La2Ta4SiGe3C2 (I4mm)

This crystal was derived from LaW2Si2C (P4/mmm; itself a constructed crystal) by replacing W by Ta, then replacing 75% of the Si by Ge in an ordered pattern.

Method
We optimised the atoms and lattice with plane-wave r2SCAN in VASP, keeping the symmetry. For comparison we relaxed it with the machine-learned potential PET-MAD-S 1.6.

Computing times, on virtual CPUs of a shared Intel Xeon server
Method | k-points | One run
r2SCAN (VASP) | 6×6×6 | not given
r2SCAN (GPAW) | 6×6×6 | 28 min on 8 CPUs
r2SCAN-L (VASP) | 6×6×6 | not given
PET-MAD-S 1.6 | n/a | under 1 s on 1 CPU
One run is the wall time to compute the 12-atom cell from scratch, at fixed geometry with those k-points, plus any analysis of its bands, orbitals and charges, which differs between methods.

The formation energy's elemental references include diamond-cubic C. The density of states is a broadened average over interpolated bands, and can be 20% or more from the value at the Fermi level itself.

Properties
Property | r2SCAN | PET-MAD-S 1.6
Formation energy (eV/atom) | −0.659 | −0.695
Volume per atom (Å³) | 18.04 | 17.79
Bulk modulus (GPa) | n/a | 137
Density of states within 0.4 eV of E_F (states/eV per atom) | 0.51 | n/a

It has no band gap in r2SCAN, and the states at the Fermi level are mainly Ta d.

Stability
At 0 K, PET-MAD-S 1.6 finds no imaginary vibration in a supercell of 48 atoms.

Structure
data_La2Ta4SiGe3C2
_symmetry_space_group_name_H-M 'I4mm'
_symmetry_Int_Tables_number 107
_cell_length_a 6.094
_cell_length_b 6.094
_cell_length_c 11.654
_cell_angle_alpha 90
_cell_angle_beta 90
_cell_angle_gamma 90
loop_
_atom_site_label
_atom_site_fract_x
_atom_site_fract_y
_atom_site_fract_z
C1 0 0.5 0.2483
Ge1 0 0 0.1021
Ge2 0 0 0.6081
Ge3 0 0 0.394
Si1 0 0 0.8892
La1 0 0.5 0.0014
Ta1 0.251 0.251 0.2518